Relaxed structures from a DFT study of the reaction N-SiHCl2* + NH3 → N-SiHCl(NH2)* + HCl (co-reactant's ligand exchange; following N-H* + SiHCl3 → N-SiHCl2* + HCl; the grafted Si is bonded to one NH of the surface) on β-Si3N4(0001) with 6.0 NH2 and 6.0 NH per nm²

They can include metastable forms and reference structures, such as a clean host or a free molecule. Learned potentials proposed many of the starting structures, and made any amorphous part.

A slab (Cl2H48N70Si46), relaxed in r2SCAN+rVV10 with the first 60 atoms held:
166
Lattice="13.1581 0 0 -6.5791 11.3953 0 0 0 25" pbc="T T F"
H 10.907 0.976 6
H 6.859 1.361 6
H 1.971 1.461 6
H 4.328 4.775 6
H 0.28 5.159 6
H 8.55 5.26 6
H -2.251 8.573 6
H 6.859 8.958 6
H 1.971 9.058 6
H 4.546 1.866 6.36
H -0.657 2.727 6.36
H 9.268 3.005 6.359
H -2.033 5.664 6.36
H 5.922 6.525 6.36
H 2.69 6.803 6.359
H 4.546 9.463 6.36
H -0.657 10.323 6.36
H -3.89 10.602 6.359
N 8.772 0 7.197
Si 10.487 0.212 7.197
Si 7.731 1.378 7.197
Si 1.52 2.207 7.197
N -0.203 2.392 7.197
N 4.609 2.426 7.197
N 8.752 2.779 7.197
N 2.193 3.798 7.197
Si 3.908 4.011 7.197
Si 1.152 5.177 7.197
Si 8.099 6.006 7.197
N -1.97 6.225 7.197
N 6.376 6.19 7.197
N 2.173 6.577 7.197
N -4.386 7.597 7.197
Si -2.672 7.809 7.197
Si 7.731 8.975 7.197
Si 1.52 9.804 7.197
N -0.203 9.989 7.197
N 4.609 10.023 7.197
N -4.406 10.375 7.197
N 4.386 0 8.649
N 10.985 1.02 8.649
N 1.97 1.372 8.649
N 6.782 1.406 8.649
Si 5.059 1.591 8.649
Si -1.152 2.42 8.649
Si 9.251 3.586 8.649
N -2.193 3.798 8.649
N 4.406 4.818 8.649
N 0.203 5.205 8.649
N 8.549 5.171 8.649
Si -1.52 5.39 8.649
Si 5.427 6.218 8.649
Si 2.672 7.384 8.649
N 4.386 7.597 8.649
N -2.173 8.617 8.649
N 1.97 8.969 8.649
N 6.782 9.003 8.649
Si 5.059 9.188 8.649
Si -1.152 10.017 8.649
Si -3.908 11.183 8.649
Si 10.487 0.199 10.101
Si 7.738 1.388 10.101
Si 1.508 2.208 10.103
N -0.218 2.395 10.098
N 4.614 2.413 10.093
N 8.761 2.79 10.093
N 2.192 3.801 10.134
Si 3.913 3.998 10.1
Si 1.157 5.189 10.102
Si 8.087 6.007 10.102
N -1.961 6.21 10.097
N 6.361 6.188 10.094
N 2.18 6.591 10.091
N -4.385 7.597 10.13
Si -2.663 7.798 10.104
Si 7.739 8.987 10.102
Si 1.503 9.8 10.111
N -0.221 9.985 10.096
N 4.615 10.008 10.096
N -4.4 10.389 10.094
N 2.19 11.39 10.126
N 6.794 1.427 11.548
Si -1.173 2.401 11.549
Si 2.671 7.406 11.541
N 10.977 1.002 11.554
N 1.957 1.38 11.556
Si 5.078 1.581 11.551
Si 9.241 3.598 11.556
N 10.961 3.796 11.649
N 4.41 4.8 11.559
N 0.215 5.221 11.561
N 8.528 5.174 11.556
Si -1.508 5.382 11.559
Si 5.419 6.206 11.554
N 4.388 7.597 11.648
N -2.164 8.595 11.56
N 1.938 8.968 11.579
N 6.797 9.014 11.557
Si 5.079 9.186 11.557
Si -1.163 10.006 11.56
Si -3.913 11.199 11.555
N -2.196 11.394 11.642
N -0.157 2.395 12.923
N 4.554 2.442 12.931
N 8.746 2.726 12.938
N -2.025 6.242 12.946
N 6.417 6.218 12.943
N 2.213 6.488 12.917
N -0.166 10.035 12.943
N 4.564 10.053 12.936
N -4.408 10.327 12.938
Si 10.468 0.228 13.025
Si 7.71 1.366 13.025
Si 1.533 2.191 13.027
Si 3.895 4.007 13.008
Si 1.152 5.142 13.018
Si 8.115 6.007 13.019
Si -2.682 7.825 13.025
Si 7.725 8.962 13.023
Si 1.525 9.825 13.052
N 8.766 0.007 13.157
N 2.19 3.781 13.187
N 8.771 7.595 13.177
H 3.024 6.362 13.521
H 4.171 1.803 13.624
H 9.485 2.706 13.638
H -2.492 5.614 13.602
H 6.098 6.926 13.606
H -3.654 10.285 13.624
H -0.514 10.713 13.622
H -0.664 2.703 13.743
H 4.232 9.427 13.665
H 1.881 7.894 14.074
N 6.703 1.294 14.408
N 2.066 1.374 14.446
N 4.355 4.899 14.438
N 8.68 5.176 14.426
H -0.546 5.896 14.418
N -2.243 8.725 14.428
N 1.959 8.858 14.421
N 6.731 8.87 14.425
N 10.927 1.094 14.452
H 5.345 5.121 14.475
N 0.28 5.31 14.511
H 1.776 0.421 14.603
H 6.065 2.051 14.593
H 8.358 4.231 14.577
H -1.268 8.946 14.574
H 6.055 9.588 14.63
H 11.901 1.018 14.713
H 0.016 4.453 14.98
H 10.351 0.808 15.241
H 7.14 0.928 15.246
H 2.073 1.916 15.297
H 4.088 4.391 15.275
H 8.64 5.718 15.278
H -2.688 8.432 15.286
H 7.177 8.539 15.268
H 3.201 6.469 15.596
H 1.558 6.34 15.659
N 2.373 6.825 16.081
Si 2.205 8.856 16.109
Cl 2.018 11.024 16.523
Cl 4.206 8.835 16.817
H 2.451 6.526 17.048
H 1.144 8.603 17.107

A slab (Cl2H48N70Si46), relaxed in r2SCAN+rVV10 with the first 60 atoms held:
166
Lattice="13.1581 0 0 -6.5791 11.3953 0 0 0 25" pbc="T T F"
H 10.907 0.976 6
H 6.859 1.361 6
H 1.971 1.461 6
H 4.328 4.775 6
H 0.28 5.159 6
H 8.55 5.26 6
H -2.251 8.573 6
H 6.859 8.958 6
H 1.971 9.058 6
H 4.546 1.866 6.36
H -0.657 2.727 6.36
H 9.268 3.005 6.359
H -2.033 5.664 6.36
H 5.922 6.525 6.36
H 2.69 6.803 6.359
H 4.546 9.463 6.36
H -0.657 10.323 6.36
H -3.89 10.602 6.359
N 8.772 0 7.197
Si 10.487 0.212 7.197
Si 7.731 1.378 7.197
Si 1.52 2.207 7.197
N -0.203 2.392 7.197
N 4.609 2.426 7.197
N 8.752 2.779 7.197
N 2.193 3.798 7.197
Si 3.908 4.011 7.197
Si 1.152 5.177 7.197
Si 8.099 6.006 7.197
N -1.97 6.225 7.197
N 6.376 6.19 7.197
N 2.173 6.577 7.197
N -4.386 7.597 7.197
Si -2.672 7.809 7.197
Si 7.731 8.975 7.197
Si 1.52 9.804 7.197
N -0.203 9.989 7.197
N 4.609 10.023 7.197
N -4.406 10.375 7.197
N 4.386 0 8.649
N 10.985 1.02 8.649
N 1.97 1.372 8.649
N 6.782 1.406 8.649
Si 5.059 1.591 8.649
Si -1.152 2.42 8.649
Si 9.251 3.586 8.649
N -2.193 3.798 8.649
N 4.406 4.818 8.649
N 0.203 5.205 8.649
N 8.549 5.171 8.649
Si -1.52 5.39 8.649
Si 5.427 6.218 8.649
Si 2.672 7.384 8.649
N 4.386 7.597 8.649
N -2.173 8.617 8.649
N 1.97 8.969 8.649
N 6.782 9.003 8.649
Si 5.059 9.188 8.649
Si -1.152 10.017 8.649
Si -3.908 11.183 8.649
Si 10.493 0.201 10.104
Si 7.738 1.391 10.104
Si 1.504 2.207 10.104
N -0.221 2.391 10.097
N 4.619 2.414 10.095
N 8.761 2.791 10.095
N 2.192 3.798 10.131
Si 3.914 3.998 10.102
Si 1.158 5.187 10.102
Si 8.087 6.007 10.102
N -1.961 6.212 10.094
N 6.361 6.19 10.094
N 2.182 6.589 10.094
N -4.385 7.598 10.126
Si -2.665 7.798 10.102
Si 7.739 8.987 10.102
Si 1.504 9.804 10.099
N -0.219 9.99 10.094
N 4.616 10.01 10.096
N -4.4 10.391 10.095
N 2.193 11.393 10.137
Si 2.677 7.397 11.548
N 4.382 0.003 11.645
N 10.986 1.002 11.562
N 1.948 1.378 11.559
N 6.797 1.419 11.559
Si 5.077 1.587 11.557
Si -1.166 2.409 11.56
Si 9.244 3.604 11.557
N 4.409 4.801 11.556
N 0.215 5.224 11.558
N 8.532 5.176 11.553
Si -1.508 5.388 11.557
Si 5.422 6.202 11.558
N -2.167 8.602 11.554
N 1.948 8.967 11.557
N 6.797 9.016 11.556
Si 5.081 9.185 11.555
Si -1.169 10.01 11.552
Si -3.916 11.2 11.559
N -2.194 3.8 11.65
N 4.392 7.597 11.65
N -0.157 2.426 12.94
N 4.565 2.453 12.937
N 8.747 2.727 12.935
N 6.426 6.207 12.94
N -2.017 6.255 12.937
N 2.203 6.51 12.941
N -0.162 10.035 12.931
N 4.561 10.054 12.934
N -4.408 10.324 12.941
Si 10.476 0.233 13.03
Si 7.716 1.371 13.032
Si 1.537 2.208 13.025
Si 3.901 4.02 13.019
Si 1.145 5.155 13.017
Si 8.123 6.005 13.023
Si -2.68 7.832 13.022
Si 7.727 8.957 13.02
Si 1.525 9.823 13.002
N 8.769 0 13.209
N 2.194 3.799 13.183
N -4.385 7.595 13.167
H 4.159 1.82 13.626
H 9.482 2.718 13.64
H -0.508 3.083 13.635
H -2.449 5.62 13.608
H 3.006 6.376 13.563
H 6.084 6.878 13.627
H -3.653 10.272 13.626
H -0.508 10.704 13.618
H 4.237 9.415 13.653
H 1.861 7.872 14.144
N 10.921 1.128 14.436
N 6.718 1.304 14.429
N 2.1 1.383 14.431
N 4.328 4.938 14.417
N 0.144 5.141 14.43
N 8.694 5.192 14.431
N -2.257 8.733 14.428
N 1.979 8.87 14.382
N 6.73 8.882 14.433
H -0.499 5.922 14.486
H 1.806 0.428 14.576
H 11.901 1.321 14.584
H 6.054 2.043 14.598
H 8.345 4.271 14.649
H 5.302 5.151 14.577
H -1.284 8.967 14.562
H 6.126 9.669 14.621
H 10.466 0.832 15.288
H 7.136 0.959 15.28
H 2.063 1.921 15.285
H 3.853 4.685 15.271
H 0.674 5.054 15.288
H 8.819 5.768 15.252
H -2.647 8.334 15.275
H 7.233 8.606 15.266
Si 2.085 9.224 16.009
H -2.095 5.617 16.156
H 3.1 10.234 16.357
N -2.381 6.388 16.752
Cl 0.322 9.941 16.832
H -1.55 6.947 16.913
Cl 2.533 7.488 17.019
H -2.627 5.98 17.647

A slab (Cl2H48N70Si46), relaxed in r2SCAN+rVV10 with the first 60 atoms held:
166
Lattice="13.1581 0 0 -6.5791 11.3953 0 0 0 25" pbc="T T F"
H 10.907 0.976 6
H 6.859 1.361 6
H 1.971 1.461 6
H 4.328 4.775 6
H 0.28 5.159 6
H 8.55 5.26 6
H -2.251 8.573 6
H 6.859 8.958 6
H 1.971 9.058 6
H 4.546 1.866 6.36
H -0.657 2.727 6.36
H 9.268 3.005 6.359
H -2.033 5.664 6.36
H 5.922 6.525 6.36
H 2.69 6.803 6.359
H 4.546 9.463 6.36
H -0.657 10.323 6.36
H -3.89 10.602 6.359
N 8.772 0 7.197
Si 10.487 0.212 7.197
Si 7.731 1.378 7.197
Si 1.52 2.207 7.197
N -0.203 2.392 7.197
N 4.609 2.426 7.197
N 8.752 2.779 7.197
N 2.193 3.798 7.197
Si 3.908 4.011 7.197
Si 1.152 5.177 7.197
Si 8.099 6.006 7.197
N -1.97 6.225 7.197
N 6.376 6.19 7.197
N 2.173 6.577 7.197
N -4.386 7.597 7.197
Si -2.672 7.809 7.197
Si 7.731 8.975 7.197
Si 1.52 9.804 7.197
N -0.203 9.989 7.197
N 4.609 10.023 7.197
N -4.406 10.375 7.197
N 4.386 0 8.649
N 10.985 1.02 8.649
N 1.97 1.372 8.649
N 6.782 1.406 8.649
Si 5.059 1.591 8.649
Si -1.152 2.42 8.649
Si 9.251 3.586 8.649
N -2.193 3.798 8.649
N 4.406 4.818 8.649
N 0.203 5.205 8.649
N 8.549 5.171 8.649
Si -1.52 5.39 8.649
Si 5.427 6.218 8.649
Si 2.672 7.384 8.649
N 4.386 7.597 8.649
N -2.173 8.617 8.649
N 1.97 8.969 8.649
N 6.782 9.003 8.649
Si 5.059 9.188 8.649
Si -1.152 10.017 8.649
Si -3.908 11.183 8.649
Si 10.493 0.201 10.104
Si 7.738 1.391 10.103
Si 1.505 2.209 10.102
N -0.221 2.391 10.096
N 4.618 2.414 10.095
N 8.761 2.792 10.095
N 2.192 3.799 10.125
Si 3.913 3.998 10.101
Si 1.158 5.188 10.102
Si 8.086 6.007 10.102
N -1.962 6.212 10.095
N 6.361 6.19 10.094
N 2.182 6.59 10.094
N -4.386 7.597 10.128
Si -2.665 7.797 10.102
Si 7.74 8.987 10.102
Si 1.504 9.804 10.1
N -0.22 9.989 10.095
N 4.616 10.009 10.096
N -4.399 10.39 10.095
N 2.192 11.394 10.135
N 4.381 0.005 11.646
N 10.988 1.001 11.56
N 1.95 1.379 11.555
N 6.796 1.42 11.558
Si 5.075 1.59 11.558
Si -1.163 2.409 11.561
Si 9.248 3.604 11.557
N -2.192 3.799 11.65
N 4.41 4.801 11.553
N 0.216 5.226 11.557
N 8.534 5.176 11.556
Si -1.504 5.388 11.558
Si 5.42 6.201 11.557
Si 2.675 7.397 11.551
N 4.391 7.596 11.65
N -2.17 8.601 11.556
N 1.948 8.969 11.558
N 6.798 9.015 11.557
Si 5.081 9.182 11.554
Si -1.173 10.01 11.551
Si -3.917 11.202 11.557
N -0.158 2.419 12.942
N 4.574 2.457 12.943
N 8.754 2.726 12.938
N 6.425 6.209 12.939
N -2.01 6.255 12.939
N 2.195 6.521 12.947
N -0.165 10.033 12.928
N 4.563 10.051 12.933
N -4.41 10.328 12.94
Si 10.479 0.229 13.026
Si 7.72 1.37 13.025
Si 1.539 2.213 13.02
Si 3.9 4.024 13.02
Si 1.142 5.159 13.021
Si 8.12 6.007 13.022
Si -2.679 7.826 13.024
Si 7.726 8.961 13.022
Si 1.522 9.828 12.999
N 8.772 0.002 13.192
N 2.195 3.802 13.155
N -4.385 7.598 13.182
H 4.155 1.827 13.628
H 9.503 2.694 13.628
H -0.495 3.091 13.632
H -2.406 5.624 13.634
H 3.001 6.378 13.562
H 6.073 6.868 13.631
H -3.66 10.296 13.629
H -0.515 10.693 13.621
H 4.255 9.414 13.66
H 1.872 7.896 14.184
N 10.916 1.117 14.438
N 6.727 1.294 14.435
N 2.11 1.401 14.432
N 4.296 4.939 14.424
N 0.173 5.094 14.445
N 8.682 5.179 14.43
N -2.239 8.727 14.43
N 1.963 8.9 14.404
N 6.729 8.889 14.432
H 1.789 0.459 14.602
H 11.892 1.331 14.584
H 6.056 2.033 14.581
H 8.357 4.235 14.582
H 5.26 5.131 14.646
H -0.48 5.852 14.591
H -1.257 8.9 14.592
H 6.105 9.659 14.621
H 3.724 4.753 15.24
H 10.463 0.825 15.292
H 7.218 1.062 15.287
H 2.078 1.964 15.271
H 0.741 4.939 15.273
H 8.651 5.723 15.28
H -2.692 8.42 15.28
H 7.211 8.601 15.272
Si 2.117 9.328 16.005
H 2.09 10.781 16.231
Cl 3.893 8.634 16.812
N 2.325 5.219 17.111
H 2.924 6.038 17.067
Cl 0.635 8.494 17.183
H 1.452 5.553 17.506
H 2.732 4.605 17.808

A slab (ClH47N70Si46), relaxed in r2SCAN+rVV10 with the first 60 atoms held:
164
Lattice="13.1581 0 0 -6.5791 11.3953 0 0 0 25" pbc="T T F"
H 10.907 0.976 6
H 6.859 1.361 6
H 1.971 1.461 6
H 4.328 4.775 6
H 0.28 5.159 6
H 8.55 5.26 6
H -2.251 8.573 6
H 6.859 8.958 6
H 1.971 9.058 6
H 4.546 1.866 6.36
H -0.657 2.727 6.36
H 9.268 3.005 6.359
H -2.033 5.664 6.36
H 5.922 6.525 6.36
H 2.69 6.803 6.359
H 4.546 9.463 6.36
H -0.657 10.323 6.36
H -3.89 10.602 6.359
N 8.772 0 7.197
Si 10.487 0.212 7.197
Si 7.731 1.378 7.197
Si 1.52 2.207 7.197
N -0.203 2.392 7.197
N 4.609 2.426 7.197
N 8.752 2.779 7.197
N 2.193 3.798 7.197
Si 3.908 4.011 7.197
Si 1.152 5.177 7.197
Si 8.099 6.006 7.197
N -1.97 6.225 7.197
N 6.376 6.19 7.197
N 2.173 6.577 7.197
N -4.386 7.597 7.197
Si -2.672 7.809 7.197
Si 7.731 8.975 7.197
Si 1.52 9.804 7.197
N -0.203 9.989 7.197
N 4.609 10.023 7.197
N -4.406 10.375 7.197
N 4.386 0 8.649
N 10.985 1.02 8.649
N 1.97 1.372 8.649
N 6.782 1.406 8.649
Si 5.059 1.591 8.649
Si -1.152 2.42 8.649
Si 9.251 3.586 8.649
N -2.193 3.798 8.649
N 4.406 4.818 8.649
N 0.203 5.205 8.649
N 8.549 5.171 8.649
Si -1.52 5.39 8.649
Si 5.427 6.218 8.649
Si 2.672 7.384 8.649
N 4.386 7.597 8.649
N -2.173 8.617 8.649
N 1.97 8.969 8.649
N 6.782 9.003 8.649
Si 5.059 9.188 8.649
Si -1.152 10.017 8.649
Si -3.908 11.183 8.649
Si 10.492 0.201 10.103
Si 7.738 1.39 10.103
Si 1.505 2.208 10.103
N -0.22 2.392 10.096
N 4.618 2.414 10.095
N 8.761 2.791 10.094
N 2.192 3.799 10.131
Si 3.914 3.998 10.102
Si 1.158 5.189 10.103
Si 8.086 6.007 10.102
N -1.962 6.212 10.095
N 6.361 6.191 10.094
N 2.182 6.59 10.094
N -4.386 7.597 10.132
Si -2.665 7.797 10.102
Si 7.739 8.987 10.102
Si 1.504 9.803 10.102
N -0.22 9.988 10.094
N 4.616 10.01 10.095
N -4.399 10.39 10.095
N 2.193 11.393 10.133
N 4.383 0.004 11.645
N 10.988 1.002 11.558
N 1.951 1.378 11.557
N 6.797 1.419 11.556
Si 5.078 1.589 11.557
Si -1.163 2.408 11.559
Si 9.245 3.601 11.557
N -2.194 3.798 11.649
N 4.411 4.801 11.555
N 0.215 5.224 11.558
N 8.531 5.175 11.556
Si -1.506 5.385 11.556
Si 5.418 6.205 11.556
Si 2.672 7.398 11.553
N 4.389 7.598 11.65
N -2.169 8.601 11.556
N 1.944 8.968 11.561
N 6.797 9.017 11.557
Si 5.078 9.185 11.554
Si -1.169 10.01 11.551
Si -3.914 11.201 11.556
N -0.156 2.422 12.939
N 4.572 2.456 12.939
N 8.749 2.727 12.938
N -2.023 6.25 12.936
N 6.424 6.22 12.936
N 2.197 6.512 12.942
N -0.165 10.035 12.931
N 4.563 10.055 12.934
N -4.404 10.323 12.938
Si 10.474 0.233 13.024
Si 7.717 1.367 13.029
Si 1.539 2.209 13.022
Si 3.901 4.022 13.021
Si 1.144 5.157 13.021
Si 8.118 6.007 13.021
Si -2.683 7.824 13.018
Si 7.724 8.962 13.022
Si 1.524 9.82 13.013
N 8.771 0 13.188
N 2.196 3.799 13.18
N -4.387 7.598 13.187
H 4.179 1.824 13.635
H 9.5 2.689 13.627
H -0.499 3.091 13.628
H -2.437 5.617 13.62
H 2.992 6.391 13.574
H 6.079 6.891 13.622
H 4.227 9.416 13.647
H -3.653 10.288 13.626
H -0.504 10.723 13.605
H 1.864 7.903 14.227
N 10.909 1.134 14.429
N 6.732 1.282 14.435
N 2.099 1.38 14.43
N 4.33 4.941 14.417
N 0.145 5.105 14.428
N 8.677 5.176 14.429
N -2.222 8.72 14.426
N 1.961 8.905 14.415
N 6.722 8.898 14.431
H -0.523 5.857 14.532
H -1.231 8.9 14.521
H 1.78 0.432 14.571
H 11.885 1.34 14.581
H 6.094 2.034 14.641
H 8.362 4.227 14.568
H 5.302 5.152 14.579
H 6.096 9.674 14.595
H 10.448 0.841 15.279
H 7.189 0.909 15.258
H 2.039 1.92 15.282
H 3.844 4.709 15.271
H 0.663 4.971 15.287
H 8.622 5.713 15.283
H -2.611 8.356 15.285
H 7.214 8.646 15.277
Si 2.304 9.332 16.006
H 3.629 9.948 16.255
H 0.181 10.255 16.488
N 1.164 10.441 16.636
Cl 2.376 7.527 17.057
H 1.311 10.814 17.563

A slab (ClH47N70Si46), relaxed in r2SCAN+rVV10 with the first 60 atoms held:
164
Lattice="13.1581 0 0 -6.5791 11.3953 0 0 0 25" pbc="T T F"
H 10.907 0.976 6
H 6.859 1.361 6
H 1.971 1.461 6
H 4.328 4.775 6
H 0.28 5.159 6
H 8.55 5.26 6
H -2.251 8.573 6
H 6.859 8.958 6
H 1.971 9.058 6
H 4.546 1.866 6.36
H -0.657 2.727 6.36
H 9.268 3.005 6.359
H -2.033 5.664 6.36
H 5.922 6.525 6.36
H 2.69 6.803 6.359
H 4.546 9.463 6.36
H -0.657 10.323 6.36
H -3.89 10.602 6.359
N 8.772 0 7.197
Si 10.487 0.212 7.197
Si 7.731 1.378 7.197
Si 1.52 2.207 7.197
N -0.203 2.392 7.197
N 4.609 2.426 7.197
N 8.752 2.779 7.197
N 2.193 3.798 7.197
Si 3.908 4.011 7.197
Si 1.152 5.177 7.197
Si 8.099 6.006 7.197
N -1.97 6.225 7.197
N 6.376 6.19 7.197
N 2.173 6.577 7.197
N -4.386 7.597 7.197
Si -2.672 7.809 7.197
Si 7.731 8.975 7.197
Si 1.52 9.804 7.197
N -0.203 9.989 7.197
N 4.609 10.023 7.197
N -4.406 10.375 7.197
N 4.386 0 8.649
N 10.985 1.02 8.649
N 1.97 1.372 8.649
N 6.782 1.406 8.649
Si 5.059 1.591 8.649
Si -1.152 2.42 8.649
Si 9.251 3.586 8.649
N -2.193 3.798 8.649
N 4.406 4.818 8.649
N 0.203 5.205 8.649
N 8.549 5.171 8.649
Si -1.52 5.39 8.649
Si 5.427 6.218 8.649
Si 2.672 7.384 8.649
N 4.386 7.597 8.649
N -2.173 8.617 8.649
N 1.97 8.969 8.649
N 6.782 9.003 8.649
Si 5.059 9.188 8.649
Si -1.152 10.017 8.649
Si -3.908 11.183 8.649
N 8.773 -0.001 10.121
Si 10.493 0.201 10.101
Si 7.738 1.389 10.1
Si 1.504 2.209 10.102
N -0.221 2.395 10.096
N 4.616 2.413 10.094
N 8.758 2.793 10.097
N 2.192 3.799 10.13
Si 3.913 3.998 10.101
Si 1.158 5.189 10.103
Si 8.085 6.005 10.103
N -1.962 6.212 10.096
N 6.36 6.188 10.095
N 2.182 6.59 10.095
N 8.77 7.596 10.128
Si -2.669 7.797 10.102
Si 7.737 8.986 10.101
Si 1.511 9.805 10.101
N -0.217 9.989 10.1
N 4.617 10.01 10.095
N -4.402 10.389 10.094
N 6.793 1.409 11.549
N 4.378 0.001 11.647
N 10.988 1.004 11.554
N 1.948 1.379 11.556
Si 5.076 1.586 11.555
Si -1.166 2.408 11.559
Si 9.24 3.6 11.564
N 4.41 4.801 11.556
N 0.216 5.222 11.559
N 8.532 5.177 11.559
Si -1.506 5.385 11.558
Si 5.419 6.204 11.556
Si 2.673 7.399 11.552
N -2.185 8.605 11.557
N 1.964 8.975 11.555
N 6.795 9.017 11.555
Si 5.075 9.185 11.555
Si -1.173 10.006 11.551
Si -3.918 11.203 11.553
N 10.961 3.798 11.655
N 4.39 7.595 11.65
N -0.16 2.419 12.94
N 4.56 2.451 12.934
N 8.733 2.733 12.949
N 6.423 6.215 12.94
N -2.009 6.257 12.939
N 2.19 6.52 12.944
N -0.159 9.993 12.924
N 4.565 10.054 12.934
N -4.412 10.327 12.938
Si 10.474 0.233 13.021
Si 7.721 1.36 13.02
Si 1.534 2.211 13.021
Si 3.898 4.021 13.017
Si 1.141 5.16 13.023
Si 8.118 6.008 13.025
Si -2.686 7.82 13.02
Si 7.718 8.963 13.02
Si 1.534 9.816 13.012
N 2.187 11.391 13.136
N 2.193 3.8 13.181
N 8.767 7.603 13.18
H 4.163 1.827 13.633
H 9.486 2.679 13.636
H -0.508 3.079 13.634
H -2.412 5.626 13.631
H 2.983 6.404 13.58
H 6.078 6.89 13.622
H 4.212 9.422 13.647
H -3.677 10.337 13.64
H -0.692 10.102 13.777
H 1.86 7.942 14.256
N 10.883 1.121 14.434
N 2.095 1.38 14.432
N 4.333 4.932 14.42
N 0.15 5.1 14.434
N 8.689 5.191 14.432
N 1.988 8.944 14.434
N 6.722 8.898 14.431
N 6.85 1.434 14.517
N -2.221 8.683 14.457
H 1.737 0.448 14.583
H 11.857 1.327 14.597
H 6.305 2.285 14.6
H 8.405 4.237 14.595
H 5.31 5.146 14.56
H -0.508 5.853 14.576
H 6.086 9.664 14.598
H 6.205 0.671 14.684
H -1.288 8.523 14.817
H -2.871 8.542 15.219
H 10.42 0.768 15.266
H 2.031 1.93 15.279
H 3.891 4.631 15.277
H 0.655 4.904 15.287
H 8.686 5.735 15.282
H 7.198 8.624 15.279
H 8.162 0.277 15.784
Si 2.022 9.341 16.08
N 2.128 11.016 16.344
H 3.11 8.669 16.82
Cl 0.308 8.487 16.979
H 2.151 11.321 17.307

A slab (ClH47N70Si46), relaxed in r2SCAN+rVV10 with the first 60 atoms held:
164
Lattice="13.1581 0 0 -6.5791 11.3953 0 0 0 25" pbc="T T F"
H 10.907 0.976 6
H 6.859 1.361 6
H 1.971 1.461 6
H 4.328 4.775 6
H 0.28 5.159 6
H 8.55 5.26 6
H -2.251 8.573 6
H 6.859 8.958 6
H 1.971 9.058 6
H 4.546 1.866 6.36
H -0.657 2.727 6.36
H 9.268 3.005 6.359
H -2.033 5.664 6.36
H 5.922 6.525 6.36
H 2.69 6.803 6.359
H 4.546 9.463 6.36
H -0.657 10.323 6.36
H -3.89 10.602 6.359
N 8.772 0 7.197
Si 10.487 0.212 7.197
Si 7.731 1.378 7.197
Si 1.52 2.207 7.197
N -0.203 2.392 7.197
N 4.609 2.426 7.197
N 8.752 2.779 7.197
N 2.193 3.798 7.197
Si 3.908 4.011 7.197
Si 1.152 5.177 7.197
Si 8.099 6.006 7.197
N -1.97 6.225 7.197
N 6.376 6.19 7.197
N 2.173 6.577 7.197
N -4.386 7.597 7.197
Si -2.672 7.809 7.197
Si 7.731 8.975 7.197
Si 1.52 9.804 7.197
N -0.203 9.989 7.197
N 4.609 10.023 7.197
N -4.406 10.375 7.197
N 4.386 0 8.649
N 10.985 1.02 8.649
N 1.97 1.372 8.649
N 6.782 1.406 8.649
Si 5.059 1.591 8.649
Si -1.152 2.42 8.649
Si 9.251 3.586 8.649
N -2.193 3.798 8.649
N 4.406 4.818 8.649
N 0.203 5.205 8.649
N 8.549 5.171 8.649
Si -1.52 5.39 8.649
Si 5.427 6.218 8.649
Si 2.672 7.384 8.649
N 4.386 7.597 8.649
N -2.173 8.617 8.649
N 1.97 8.969 8.649
N 6.782 9.003 8.649
Si 5.059 9.188 8.649
Si -1.152 10.017 8.649
Si -3.908 11.183 8.649
Si 10.492 0.201 10.104
Si 7.738 1.39 10.103
Si 1.505 2.208 10.102
N -0.22 2.392 10.095
N 4.617 2.414 10.094
N 8.761 2.791 10.095
N 2.192 3.8 10.131
Si 3.914 3.999 10.102
Si 1.158 5.189 10.102
Si 8.086 6.006 10.102
N -1.961 6.212 10.095
N 6.361 6.19 10.094
N 2.182 6.59 10.095
N -4.385 7.597 10.13
Si -2.664 7.798 10.102
Si 7.738 8.987 10.102
Si 1.504 9.803 10.103
N -0.22 9.989 10.094
N 4.616 10.009 10.096
N -4.4 10.39 10.094
N 2.192 11.393 10.134
N 4.382 0.003 11.643
N 10.987 1.002 11.559
N 1.95 1.379 11.557
N 6.796 1.422 11.556
Si 5.076 1.588 11.555
Si -1.164 2.407 11.558
Si 9.247 3.601 11.557
N -2.192 3.799 11.648
N 4.412 4.8 11.556
N 0.217 5.226 11.559
N 8.533 5.175 11.556
Si -1.505 5.386 11.557
Si 5.42 6.204 11.556
Si 2.673 7.398 11.553
N 4.39 7.596 11.649
N -2.167 8.6 11.556
N 1.944 8.967 11.563
N 6.797 9.016 11.557
Si 5.079 9.184 11.556
Si -1.169 10.01 11.552
Si -3.916 11.201 11.555
N -0.156 2.424 12.937
N 4.566 2.451 12.939
N 8.754 2.726 12.938
N 6.424 6.218 12.937
N -2.019 6.251 12.939
N 2.202 6.51 12.943
N -0.165 10.038 12.93
N 4.56 10.053 12.935
N -4.408 10.326 12.937
Si 10.476 0.231 13.027
Si 7.72 1.368 13.024
Si 1.537 2.208 13.022
Si 3.901 4.02 13.019
Si 1.146 5.157 13.02
Si 8.119 6.008 13.02
Si -2.682 7.826 13.02
Si 7.724 8.962 13.023
Si 1.524 9.82 13.015
N 8.77 0.001 13.188
N 2.196 3.798 13.183
N -4.385 7.598 13.183
H 4.159 1.818 13.626
H 9.507 2.681 13.625
H -0.502 3.088 13.629
H -2.444 5.619 13.617
H 3.002 6.382 13.569
H 6.085 6.899 13.616
H -3.657 10.292 13.625
H -0.505 10.719 13.609
H 4.249 9.422 13.667
H 1.902 7.904 14.227
N 10.914 1.131 14.432
N 6.722 1.295 14.429
N 2.096 1.379 14.43
N 4.333 4.937 14.417
N 0.146 5.106 14.427
N 8.682 5.177 14.426
N -2.236 8.729 14.424
N 1.954 8.909 14.422
N 6.729 8.884 14.428
H -0.537 5.843 14.528
H 1.772 0.434 14.575
H 11.897 1.326 14.559
H 6.068 2.047 14.59
H 8.372 4.226 14.566
H 5.308 5.153 14.564
H -1.26 8.955 14.554
H 6.081 9.631 14.625
H 10.507 0.774 15.287
H 7.201 1.021 15.274
H 2.04 1.921 15.281
H 3.874 4.666 15.275
H 0.651 4.947 15.288
H 8.628 5.713 15.281
H -2.68 8.443 15.284
H 7.192 8.576 15.271
Si 2.111 9.335 16.041
H 1.572 10.695 16.271
Cl 4.076 9.532 16.723
H 0.574 7.683 16.767
N 1.473 8.078 16.999
H 1.665 8.021 17.985
